Relaxed crystal structures

TiCoBe2 (F-43m), relaxed in r2SCAN:
{"group": "F-43m", "cell": {"a": 5.56}, "sites": [["Ti", "4a", 0, 0, 0], ["Co", "4c", 0.25, 0.25, 0.25], ["Be", "4b", 0.5, 0.5, 0.5], ["Be", "4d", 0.75, 0.75, 0.75]]}

TiCoBe2 (F-43m), no spin, relaxed in r2SCAN:
{"group": "F-43m", "cell": {"a": 5.525}, "sites": [["Ti", "4a", 0, 0, 0], ["Co", "4c", 0.25, 0.25, 0.25], ["Be", "4b", 0.5, 0.5, 0.5], ["Be", "4d", 0.75, 0.75, 0.75]]}

Ti5Co8Be3 (Pm-3m), relaxed in r2SCAN:
{"group": "Pm-3m", "cell": {"a": 5.668}, "sites": [["Ti", "1a", 0, 0, 0], ["Ti", "1b", 0.5, 0.5, 0.5], ["Ti", "3d", 0.5, 0, 0], ["Be", "3c", 0, 0.5, 0.5], ["Co", "8g", 0.2516, 0.2516, 0.2516]]}

Ti2Co5Be3 (R-3m), relaxed in r2SCAN:
{"group": "R-3m", "cell": {"a": 3.872, "c": 23.675}, "sites": [["Be", "3a", 0, 0, 0], ["Co", "6c", 0, 0, 0.1043], ["Be", "6c", 0, 0, 0.199], ["Co", "6c", 0, 0, 0.2996], ["Ti", "6c", 0, 0, 0.401], ["Co", "3b", 0, 0, 0.5]]}

Ti4Co9Be5 (P-3m1), relaxed in r2SCAN:
{"group": "P-3m1", "cell": {"a": 3.894, "c": 14.292}, "sites": [["Be", "1a", 0, 0, 0], ["Co", "2d", "1/3", "2/3", 0.0559], ["Ti", "2d", "1/3", "2/3", 0.8876], ["Co", "2c", 0, 0, 0.1689], ["Be", "2d", "1/3", "2/3", 0.2259], ["Co", "2d", "1/3", "2/3", 0.7193], ["Ti", "2c", 0, 0, 0.3366], ["Co", "2d", "1/3", "2/3", 0.397], ["Be", "2d", "1/3", "2/3", 0.5535], ["Co", "1b", 0, 0, 0.5]]}
